Relaxed structures from a DFT study of TiCp2Cl2 adsorbed on hydroxylated α-Al2O3(0001), with 15.3 bridging OH per nm²

They can include metastable forms and reference structures, such as a clean host or a free molecule. Learned potentials proposed many of the starting structures, and made any amorphous part.

The free adsorbate (C10Cl2H10Ti), relaxed in r2SCAN+rVV10:
23
C10Cl2H10Ti
Ti -0.05 0.604 0.023
C -1.314 -1.36 -0.464
C -1.921 -0.306 -1.167
C -2.453 0.605 -0.22
C -2.181 0.105 1.063
C -1.446 -1.092 0.925
H -0.821 -2.213 -0.9
H -1.941 -0.183 -2.238
H -2.926 1.545 -0.448
H -2.422 0.589 1.993
H -1.076 -1.704 1.732
C 1.955 -0.066 1.153
C 2.322 0.984 0.273
C 2.125 0.536 -1.043
C 1.598 -0.772 -0.99
C 1.524 -1.153 0.375
H 1.963 -0.016 2.229
H 2.635 1.972 0.568
H 2.275 1.118 -1.936
H 1.328 -1.379 -1.84
H 1.181 -2.104 0.75
Cl -0.245 2.204 -1.651
Cl -0.11 2.085 1.812

A slab (Al49C10Cl2H31O84Ti), relaxed in r2SCAN+rVV10 with the first 35 atoms held:
177
Lattice="12.5758 0 0 -6.2879 10.891 0 0 0 28" pbc="T T F"
Al 0.001 0 5
Al 8.085 1.556 5
Al 3.594 3.112 5
Al -0.897 4.668 5
Al 7.187 6.224 5
Al 2.696 7.78 5
Al -1.796 9.335 5
O 11.002 0.59 5.137
O 1.299 1.069 5.137
O 3.871 1.453 5.137
O 6.511 2.146 5.137
O 9.383 2.625 5.137
O -0.621 3.009 5.137
O 2.019 3.702 5.137
O 4.892 4.181 5.137
O 7.464 4.565 5.137
O -2.472 5.258 5.137
O 0.401 5.737 5.137
O 2.972 6.121 5.137
O 5.612 6.814 5.137
O -4.091 7.293 5.137
O -1.519 7.677 5.137
O 1.121 8.369 5.137
O 3.994 8.848 5.137
O 6.565 9.233 5.137
O -3.37 9.925 5.137
O -0.498 10.404 5.137
O 2.074 10.789 5.137
Al 5.391 1.038 6.002
Al 0.899 2.594 6.002
Al 8.984 4.149 6.002
Al 4.492 5.705 6.002
Al 0.001 7.261 6.002
Al -4.49 8.817 6.002
Al 3.594 10.373 6.002
Al 2.695 0.521 6.28
Al 10.78 2.075 6.28
Al 6.289 3.631 6.28
Al 1.797 5.187 6.281
Al -2.695 6.742 6.28
Al 5.39 8.298 6.281
Al 0.9 9.854 6.28
O 4.275 0.065 7.277
O 6.791 0.557 7.274
O 9.601 0.931 7.279
O -0.217 1.623 7.281
O 2.296 2.118 7.275
O 5.108 2.489 7.275
O 7.871 3.176 7.279
O 10.382 3.672 7.277
O 0.613 4.047 7.279
O 3.377 4.733 7.28
O 5.89 5.226 7.276
O 8.698 5.601 7.28
O -1.117 6.292 7.283
O 1.398 6.783 7.279
O 4.208 7.156 7.279
O 6.971 7.844 7.281
O -3.093 8.338 7.281
O -0.286 8.711 7.28
O 2.48 9.399 7.281
O 4.995 9.893 7.28
O -4.775 10.267 7.281
Al 8.088 1.551 8.149
Al 7.184 6.22 8.149
Al -1.797 9.339 8.144
Al 0.002 0.003 8.156
Al 3.595 3.11 8.151
Al -0.898 4.667 8.151
Al 2.696 7.777 8.152
Al 5.39 1.041 8.607
Al 0.896 2.6 8.611
Al 8.98 4.144 8.611
Al 4.486 5.701 8.611
Al -0.004 7.265 8.612
Al -4.493 8.818 8.608
Al 3.598 10.37 8.614
O 3.866 1.682 9.444
O 8.367 0.117 9.463
O 11.195 0.467 9.474
O 1.111 0.968 9.462
O 6.704 2.027 9.457
O 9.207 2.515 9.465
O -0.622 3.237 9.465
O 2.2 3.597 9.469
O 4.707 4.072 9.461
O 7.458 4.778 9.462
O -2.293 5.148 9.465
O 0.208 5.638 9.469
O 2.969 6.346 9.464
O 5.794 6.694 9.468
O 8.29 7.187 9.474
O -1.531 7.906 9.473
O 1.304 8.258 9.469
O 3.812 8.742 9.47
O 6.571 9.442 9.472
O -3.19 9.82 9.472
O -0.676 10.296 9.454
Al 2.7 0.555 10.388
Al 10.793 2.067 10.387
Al 6.288 3.606 10.397
Al 1.794 5.19 10.392
Al -2.707 6.742 10.375
Al 5.395 8.289 10.388
Al 0.907 9.852 10.391
Al 0.011 0.001 10.732
Al 8.075 1.569 10.717
Al 3.582 3.143 10.724
Al -0.929 4.7 10.723
Al 7.145 6.195 10.72
Al 2.676 7.8 10.724
Al -1.802 9.374 10.702
O 5.118 2.641 11.536
O 4.094 0.005 11.597
O 6.937 0.444 11.593
H 4.84 0.629 11.632
O 9.617 1.094 11.571
O -0.399 1.543 11.615
O 2.446 2.032 11.592
H 0.362 2.151 11.588
O 7.672 3.085 11.622
O -2.042 3.557 11.613
H 8.426 3.696 11.643
O 0.608 4.236 11.577
O 3.175 4.666 11.623
O 6.021 5.081 11.601
H 3.93 5.279 11.644
O 8.707 5.78 11.555
O -1.348 6.237 11.62
O 1.544 6.675 11.607
H -0.593 6.85 11.648
O 4.217 7.324 11.569
O -3.002 8.291 11.62
O -0.288 8.877 11.572
O 2.272 9.319 11.629
O 5.181 9.763 11.627
O -4.733 10.553 11.628
O 6.746 7.703 11.656
H 7.592 8.165 11.687
H 3.014 9.946 11.661
H -4.32 9.702 11.807
H 2.767 1.693 12.434
H -1.644 3.286 12.444
H 1.916 6.4 12.448
H 5.586 9.471 12.447
H 7.271 0.202 12.46
H 9.756 1.374 12.476
H 5.244 2.729 12.484
H 0.741 4.498 12.488
H 6.336 4.793 12.46
H 8.899 5.923 12.481
H 4.38 7.576 12.477
H -2.633 7.998 12.459
H -0.121 9.145 12.476
H -2.962 10.575 13.634
H 0.517 2.204 13.665
H 2.609 3.863 13.714
H 0.729 0.012 14.042
C 0.906 2.703 14.54
C 2 3.595 14.567
C -3.459 10.513 14.594
Cl 4.587 2.092 14.696
C -4.834 10.708 14.816
Ti 2.58 1.642 15.855
C 0.402 2.595 15.865
C 2.191 4.012 15.902
C -2.841 10.3 15.853
H -1.783 10.189 16.028
H -0.445 2.006 16.174
C -5.07 10.622 16.216
H 2.997 4.631 16.264
C 1.191 3.411 16.698
H -6.022 10.716 16.712
C -3.839 10.337 16.844
H 1.091 3.511 17.766
H -3.682 10.24 17.905
Cl 3.506 1.982 17.959

A slab (Al49C10Cl2H31O84Ti), relaxed in r2SCAN+rVV10 with the first 35 atoms held:
177
Lattice="12.5758 0 0 -6.2879 10.891 0 0 0 28" pbc="T T F"
Al 0.001 0 5
Al 8.085 1.556 5
Al 3.594 3.112 5
Al -0.897 4.668 5
Al 7.187 6.224 5
Al 2.696 7.78 5
Al -1.796 9.335 5
O 11.002 0.59 5.137
O 1.299 1.069 5.137
O 3.871 1.453 5.137
O 6.511 2.146 5.137
O 9.383 2.625 5.137
O -0.621 3.009 5.137
O 2.019 3.702 5.137
O 4.892 4.181 5.137
O 7.464 4.565 5.137
O -2.472 5.258 5.137
O 0.401 5.737 5.137
O 2.972 6.121 5.137
O 5.612 6.814 5.137
O -4.091 7.293 5.137
O -1.519 7.677 5.137
O 1.121 8.369 5.137
O 3.994 8.848 5.137
O 6.565 9.233 5.137
O -3.37 9.925 5.137
O -0.498 10.404 5.137
O 2.074 10.789 5.137
Al 5.391 1.038 6.002
Al 0.899 2.594 6.002
Al 8.984 4.149 6.002
Al 4.492 5.705 6.002
Al 0.001 7.261 6.002
Al -4.49 8.817 6.002
Al 3.594 10.373 6.002
Al 2.695 0.521 6.281
Al 10.781 2.075 6.281
Al 6.288 3.63 6.279
Al 1.797 5.187 6.282
Al -2.694 6.742 6.28
Al 5.39 8.299 6.281
Al 0.9 9.854 6.28
O 4.274 0.066 7.28
O 6.79 0.558 7.276
O 9.601 0.932 7.279
O -0.217 1.623 7.282
O 2.297 2.116 7.278
O 5.107 2.489 7.277
O 7.871 3.175 7.28
O 10.383 3.672 7.278
O 0.614 4.047 7.28
O 3.377 4.732 7.28
O 5.891 5.224 7.274
O 8.699 5.601 7.279
O -1.117 6.291 7.284
O 1.396 6.783 7.278
O 4.208 7.155 7.277
O 6.971 7.845 7.279
O -3.093 8.339 7.281
O -0.286 8.712 7.28
O 2.479 9.4 7.279
O 4.995 9.894 7.28
O -4.775 10.268 7.281
Al 8.089 1.551 8.148
Al 7.184 6.221 8.143
Al -1.797 9.338 8.147
Al 0.002 0.003 8.158
Al 3.594 3.111 8.154
Al -0.896 4.667 8.154
Al 2.695 7.777 8.152
Al 5.389 1.042 8.608
Al 0.897 2.598 8.616
Al 8.983 4.144 8.61
Al 4.484 5.702 8.61
Al -0.003 7.264 8.613
Al -4.493 8.82 8.607
Al 3.598 10.37 8.612
O 8.366 0.118 9.461
O 11.193 0.467 9.477
O 1.111 0.964 9.465
O 3.872 1.685 9.457
O 6.699 2.029 9.463
O 9.205 2.517 9.465
O -0.621 3.237 9.468
O 2.203 3.597 9.467
O 4.708 4.075 9.465
O 7.459 4.778 9.46
O -2.291 5.147 9.467
O 0.208 5.638 9.472
O 2.964 6.344 9.457
O 5.797 6.693 9.457
O 8.294 7.187 9.468
O -1.529 7.907 9.473
O 1.303 8.258 9.469
O 3.808 8.74 9.462
O 6.569 9.442 9.472
O -3.191 9.821 9.474
O -0.678 10.299 9.457
Al 2.7 0.553 10.393
Al 10.794 2.067 10.391
Al 6.288 3.611 10.39
Al 1.796 5.191 10.395
Al -2.702 6.743 10.374
Al 5.387 8.285 10.387
Al 0.906 9.851 10.386
Al 8.071 1.57 10.714
Al 3.577 3.148 10.731
Al -0.926 4.699 10.729
Al 7.149 6.2 10.706
Al 2.682 7.796 10.725
Al -1.804 9.378 10.708
Al -6.276 10.884 10.737
O 4.088 0.004 11.607
O 6.942 0.442 11.602
H 4.834 0.625 11.64
O 9.608 1.104 11.575
O -0.404 1.534 11.62
O 2.435 2.034 11.586
H 0.362 2.135 11.642
O 5.115 2.645 11.564
O 7.667 3.087 11.624
O -2.041 3.556 11.617
H 8.421 3.7 11.644
O 0.612 4.232 11.579
O 3.171 4.668 11.625
O 6.027 5.09 11.6
O 8.706 5.778 11.553
O -1.347 6.236 11.624
O 1.549 6.678 11.614
O 4.225 7.323 11.551
O 6.767 7.721 11.627
H 7.603 8.2 11.575
O -3.001 8.288 11.618
O -0.285 8.879 11.572
O 2.281 9.327 11.62
O 5.162 9.764 11.611
H 3.032 9.945 11.612
O -4.736 10.558 11.64
H 3.913 5.295 11.652
H -0.591 6.849 11.653
H -4.3 9.735 11.881
H 7.322 0.175 12.443
H 2.715 1.672 12.429
H -1.645 3.276 12.446
H 9.709 1.405 12.479
H 5.282 2.879 12.476
H 0.792 4.492 12.482
H 6.37 4.841 12.46
H 8.898 5.942 12.476
H 1.934 6.418 12.455
H 4.376 7.497 12.488
H -2.634 8.002 12.459
H -0.126 9.15 12.476
H 5.471 9.454 12.465
H 11.481 0.682 13.551
H 7.112 8.332 13.749
H 3.09 9.934 13.827
H 1.109 0.075 14.059
C 10.948 0.477 14.471
C 3.53 10.53 14.612
C 7.273 8.849 14.685
Cl 4.47 7.706 14.755
C -5.183 10.24 14.859
C 11.227 1.037 15.747
Ti 5.343 9.589 15.891
H -0.559 1.737 15.968
C 7.318 8.239 15.965
C 3.141 10.539 15.966
H 7.182 7.19 16.171
C -5.068 10.493 16.254
H 2.364 9.936 16.409
C 10.292 0.526 16.665
H 1.339 0.566 16.721
C -5.082 9.252 16.924
H 10.267 0.722 17.724
Cl 4.766 8.816 18.002
H -5.04 9.113 17.991

A slab (Al49C10Cl2H31O84Ti), relaxed in r2SCAN+rVV10 with the first 35 atoms held:
177
Lattice="12.5758 0 0 -6.2879 10.891 0 0 0 28" pbc="T T F"
Al 0.001 0 5
Al 8.085 1.556 5
Al 3.594 3.112 5
Al -0.897 4.668 5
Al 7.187 6.224 5
Al 2.696 7.78 5
Al -1.796 9.335 5
O 11.002 0.59 5.137
O 1.299 1.069 5.137
O 3.871 1.453 5.137
O 6.511 2.146 5.137
O 9.383 2.625 5.137
O -0.621 3.009 5.137
O 2.019 3.702 5.137
O 4.892 4.181 5.137
O 7.464 4.565 5.137
O -2.472 5.258 5.137
O 0.401 5.737 5.137
O 2.972 6.121 5.137
O 5.612 6.814 5.137
O -4.091 7.293 5.137
O -1.519 7.677 5.137
O 1.121 8.369 5.137
O 3.994 8.848 5.137
O 6.565 9.233 5.137
O -3.37 9.925 5.137
O -0.498 10.404 5.137
O 2.074 10.789 5.137
Al 5.391 1.038 6.002
Al 0.899 2.594 6.002
Al 8.984 4.149 6.002
Al 4.492 5.705 6.002
Al 0.001 7.261 6.002
Al -4.49 8.817 6.002
Al 3.594 10.373 6.002
Al 2.695 0.519 6.282
Al 10.781 2.074 6.281
Al 6.287 3.633 6.28
Al 1.798 5.187 6.281
Al -2.694 6.742 6.28
Al 5.39 8.299 6.282
Al 0.899 9.853 6.28
O 4.276 0.064 7.281
O 6.788 0.56 7.282
O 9.596 0.933 7.281
O -0.214 1.62 7.282
O 2.301 2.113 7.28
O 5.106 2.487 7.28
O 7.868 3.178 7.281
O 10.383 3.669 7.277
O 0.618 4.043 7.279
O 3.376 4.734 7.277
O 5.891 5.228 7.274
O 8.701 5.6 7.278
O -1.113 6.287 7.281
O 1.397 6.784 7.277
O 4.207 7.159 7.277
O 6.972 7.847 7.278
O -3.092 8.338 7.277
O -0.285 8.713 7.28
O 2.476 9.404 7.283
O 4.991 9.895 7.279
O -4.774 10.268 7.281
Al 8.085 1.558 8.147
Al 7.186 6.224 8.149
Al -1.798 9.333 8.147
Al 3.595 3.116 8.153
Al -0.892 4.662 8.15
Al 2.696 7.778 8.155
Al -6.287 10.888 8.155
Al 5.388 1.04 8.609
Al 0.904 2.589 8.614
Al 8.984 4.153 8.607
Al 4.488 5.714 8.613
Al 0 7.255 8.61
Al -4.498 8.816 8.612
Al 3.589 10.374 8.614
O 8.35 0.13 9.473
O 11.186 0.48 9.468
O 1.117 0.962 9.474
O 3.876 1.661 9.472
O 6.692 2.043 9.477
O 9.202 2.522 9.463
O -0.616 3.228 9.465
O 2.211 3.578 9.471
O 4.705 4.077 9.453
O 7.467 4.795 9.457
O -2.281 5.137 9.464
O 0.221 5.628 9.468
O 2.963 6.346 9.455
O 5.803 6.712 9.456
O 8.305 7.187 9.463
O -1.524 7.89 9.46
O 1.3 8.258 9.466
O 3.798 8.747 9.467
O 6.561 9.457 9.467
O -3.188 9.806 9.47
O -0.692 10.3 9.473
Al 2.701 0.511 10.396
Al 10.789 2.071 10.387
Al 6.29 3.667 10.386
Al 1.813 5.18 10.389
Al -2.69 6.72 10.384
Al 5.381 8.3 10.398
Al 0.89 9.853 10.371
Al 12.558 0.016 10.731
Al 8.076 1.598 10.711
Al 3.602 3.114 10.725
Al -0.905 4.679 10.721
Al 7.175 6.259 10.719
Al 2.666 7.809 10.733
Al -1.836 9.311 10.717
O 4.211 7.348 11.543
O 6.878 0.513 11.624
O 9.595 1.101 11.571
O -0.421 1.54 11.632
O 2.486 1.986 11.624
O 5.148 2.776 11.621
O 7.684 3.121 11.62
O -2.036 3.552 11.61
H 8.436 3.739 11.615
O 0.634 4.205 11.574
O 3.189 4.65 11.607
O 6.013 5.154 11.562
H 3.943 5.266 11.616
O 8.711 5.752 11.555
O -1.312 6.197 11.625
O 1.558 6.665 11.623
H -0.554 6.804 11.644
O 6.77 7.777 11.625
O -2.952 8.189 11.608
H 7.512 8.406 11.645
O -0.275 8.891 11.552
O 2.241 9.352 11.617
O 5.126 9.791 11.596
H 3.008 9.95 11.649
O -4.764 10.432 11.573
H 4.897 0.38 11.702
H 0.327 2.161 11.658
O -2.237 10.811 11.659
H 5.556 1.922 11.791
H -1.642 3.27 12.438
H 6.193 4.822 12.443
H 7.259 0.199 12.45
H 9.773 1.353 12.476
H 2.878 1.724 12.462
H 0.793 4.488 12.474
H 8.896 5.976 12.467
H 1.962 6.408 12.458
H 4.394 7.353 12.487
H -2.583 7.916 12.451
H -0.063 9.014 12.476
H 5.414 9.499 12.463
H -4.603 10.684 12.482
H 3.848 3.969 13.656
H 6.93 6.863 13.654
H 7.828 4.331 13.803
H 6.212 2.789 13.914
C 7.264 6.354 14.55
C 4.276 3.619 14.586
C 7.709 5.018 14.63
C 5.54 3.018 14.727
Cl 4.263 6.642 14.684
Ti 5.657 5.121 15.847
C 3.706 3.746 15.876
C 7.269 6.894 15.856
C 8.004 4.739 15.993
C 5.751 2.763 16.111
H 2.774 4.235 16.113
H 6.91 7.872 16.138
H 8.387 3.81 16.382
H 6.615 2.291 16.549
C 7.75 5.905 16.739
C 4.604 3.19 16.81
H 7.843 6.004 17.807
H 4.468 3.16 17.877
Cl 5.026 5.899 17.945

A slab (Al49C10Cl2H31O84Ti), relaxed in r2SCAN+rVV10 with the first 35 atoms held:
177
Lattice="12.5758 0 0 -6.2879 10.891 0 0 0 28" pbc="T T F"
Al 0.001 0 5
Al 8.085 1.556 5
Al 3.594 3.112 5
Al -0.897 4.668 5
Al 7.187 6.224 5
Al 2.696 7.78 5
Al -1.796 9.335 5
O 11.002 0.59 5.137
O 1.299 1.069 5.137
O 3.871 1.453 5.137
O 6.511 2.146 5.137
O 9.383 2.625 5.137
O -0.621 3.009 5.137
O 2.019 3.702 5.137
O 4.892 4.181 5.137
O 7.464 4.565 5.137
O -2.472 5.258 5.137
O 0.401 5.737 5.137
O 2.972 6.121 5.137
O 5.612 6.814 5.137
O -4.091 7.293 5.137
O -1.519 7.677 5.137
O 1.121 8.369 5.137
O 3.994 8.848 5.137
O 6.565 9.233 5.137
O -3.37 9.925 5.137
O -0.498 10.404 5.137
O 2.074 10.789 5.137
Al 5.391 1.038 6.002
Al 0.899 2.594 6.002
Al 8.984 4.149 6.002
Al 4.492 5.705 6.002
Al 0.001 7.261 6.002
Al -4.49 8.817 6.002
Al 3.594 10.373 6.002
Al 2.696 0.519 6.281
Al 10.78 2.075 6.281
Al 6.289 3.631 6.281
Al 1.797 5.186 6.281
Al -2.694 6.742 6.281
Al 5.391 8.299 6.28
Al 0.898 9.854 6.28
O 4.277 0.066 7.279
O 6.79 0.559 7.278
O 9.597 0.933 7.28
O -0.218 1.621 7.281
O 2.297 2.116 7.278
O 5.106 2.489 7.28
O 7.869 3.177 7.281
O 10.382 3.67 7.279
O 0.615 4.045 7.28
O 3.377 4.733 7.282
O 5.891 5.226 7.279
O 8.7 5.599 7.279
O -1.114 6.288 7.281
O 1.4 6.783 7.279
O 4.209 7.157 7.279
O 6.97 7.843 7.279
O -3.092 8.337 7.277
O -0.283 8.712 7.28
O 2.478 9.401 7.281
O 4.991 9.896 7.277
O -4.774 10.267 7.276
Al 7.189 6.222 8.149
Al 2.697 7.779 8.147
Al -6.285 10.889 8.149
Al 8.085 1.555 8.15
Al 3.594 3.11 8.155
Al -0.897 4.666 8.153
Al -1.796 9.335 8.15
Al 5.385 1.039 8.612
Al 0.896 2.593 8.613
Al 8.982 4.149 8.612
Al 4.49 5.703 8.611
Al -0.004 7.261 8.612
Al -4.492 8.817 8.612
Al 3.591 10.376 8.609
O 8.36 0.119 9.466
O 11.183 0.476 9.475
O 1.11 0.962 9.461
O 3.867 1.677 9.465
O 6.695 2.033 9.467
O 9.198 2.519 9.467
O -0.622 3.232 9.466
O 2.203 3.591 9.469
O 4.705 4.075 9.469
O 7.461 4.786 9.464
O -2.287 5.145 9.47
O 0.215 5.633 9.468
O 2.973 6.346 9.465
O 5.794 6.699 9.47
O 8.299 7.184 9.464
O -1.52 7.899 9.466
O 1.304 8.257 9.471
O 3.808 8.748 9.466
O 6.558 9.452 9.453
O -3.182 9.814 9.459
O -0.682 10.3 9.464
Al 2.696 0.516 10.395
Al 10.783 2.073 10.391
Al 6.287 3.627 10.39
Al 1.798 5.185 10.386
Al -2.692 6.741 10.392
Al 5.396 8.297 10.381
Al 0.894 9.853 10.387
Al 12.561 0.017 10.718
Al 8.062 1.577 10.719
Al 3.569 3.128 10.73
Al -0.919 4.689 10.725
Al 7.168 6.236 10.718
Al 2.674 7.798 10.713
Al -1.821 9.356 10.72
O -4.76 10.435 11.536
O 6.939 0.443 11.609
O 9.601 1.099 11.576
O -0.418 1.539 11.629
O 2.437 2.002 11.603
O 5.114 2.655 11.568
O 7.662 3.096 11.628
O -2.043 3.553 11.613
O 0.623 4.216 11.57
O 3.172 4.655 11.631
O 6.04 5.112 11.613
O 8.707 5.763 11.569
O -1.324 6.208 11.631
O 1.559 6.67 11.62
O 4.213 7.337 11.578
O 6.771 7.758 11.621
O -2.954 8.227 11.598
H 7.528 8.37 11.649
O -0.278 8.88 11.572
O 2.285 9.327 11.626
O 5.17 9.77 11.634
H 3.022 9.962 11.591
O -2.217 10.876 11.624
H 4.82 0.604 11.651
H 0.344 2.144 11.65
H 8.414 3.713 11.65
H 3.932 5.261 11.662
H -0.576 6.829 11.663
H 7.324 0.177 12.447
H -1.653 3.275 12.445
H 6.427 4.818 12.441
H 1.984 6.35 12.419
H 4.338 7.716 12.447
H 5.639 9.497 12.431
H 9.726 1.386 12.481
H 2.768 1.706 12.454
H 5.279 2.892 12.48
H 0.789 4.471 12.477
H 8.882 6.013 12.475
H -2.61 7.979 12.459
H -0.14 9.167 12.475
H -4.613 10.534 12.479
H 5.968 7.289 13.676
H 3.3 9.805 13.665
H 11.6 0.667 13.75
H 3.367 7.554 14.377
C 10.999 0.36 14.596
Cl -5.27 9.766 14.649
C 3.664 10.304 14.552
C 5.554 7.257 14.679
C 4.204 7.414 15.046
C 11.155 0.777 15.933
H 7.382 7.026 15.93
C 6.308 7.103 15.871
Ti 5.364 9.319 15.896
C 3.147 10.168 15.869
H 2.327 9.532 16.163
H -0.652 1.433 16.308
C 4.124 7.376 16.464
C 10.175 0.12 16.717
C 5.424 7.147 16.961
H 3.228 7.466 17.056
H 10.059 0.21 17.784
H 5.698 7.092 18.001
Cl 6.341 9.78 17.953

The free adsorbate (C10Cl2H10Ti), relaxed in r2SCAN+rVV10:
23
C10Cl2H10Ti
Ti 0.564 0.152 0.168
C -1.636 1.05 -0.042
C -0.958 1.267 -1.271
C 0.076 2.198 -1.033
C 0.078 2.511 0.335
C -0.986 1.803 0.949
H -2.487 0.407 0.107
H -1.202 0.823 -2.223
H 0.787 2.546 -1.761
H 0.799 3.129 0.845
H -1.223 1.81 2.001
C 1.393 -2.115 0.104
C 0.613 -1.903 -1.061
C -0.715 -1.684 -0.66
C -0.757 -1.729 0.759
C 0.543 -2.032 1.217
H 2.462 -2.251 0.13
H 0.986 -1.872 -2.071
H -1.551 -1.495 -1.313
H -1.629 -1.586 1.378
H 0.843 -2.108 2.248
Cl 2.505 0.504 -1.06
Cl 1.494 0.574 2.254
